Relaxed surfaces of Zr2SiAs3 (P-4m2)

Miller indices refer to the conventional cell with roughly a = 3.7 Å, c = 8.3 Å. A slab's termination, or an adsorbate's site, needn't be the most stable one. Unless it was free, the lattice is the bulk crystal's, which may come from another functional.

A (001) slab (3 As, 1 Si and 2 Zr atoms), relaxed in RPBE:
6
Lattice="3.7003 0 0 0 3.7003 0 0 0 21.4338" pbc="T T F"
As 0 1.85 7.594
Zr 1.85 0 8.524
Si 0 0 10.717
As 1.85 1.85 10.717
Zr 0 1.85 12.91
As 1.85 0 13.84

A (001) slab with H added as an adsorbate (6 As, 1 H, 2 Si and 4 Zr atoms), relaxed in RPBE with the first 8 atoms held:
13
Lattice="3.7003 3.7003 0 -3.7003 3.7003 0 0 0 21.4338" pbc="T T F"
As 0 1.85 6.344
As 0 5.55 6.344
Zr -1.85 3.7 7.274
Zr 1.85 3.7 7.274
Si 0 0 9.467
As -1.85 1.85 9.467
As 1.85 1.85 9.467
Si 0 3.7 9.467
Zr 0.001 1.854 11.653
Zr -0.001 5.548 11.653
As -1.854 3.7 12.636
As 1.854 3.702 12.655
H -1.857 3.702 14.164
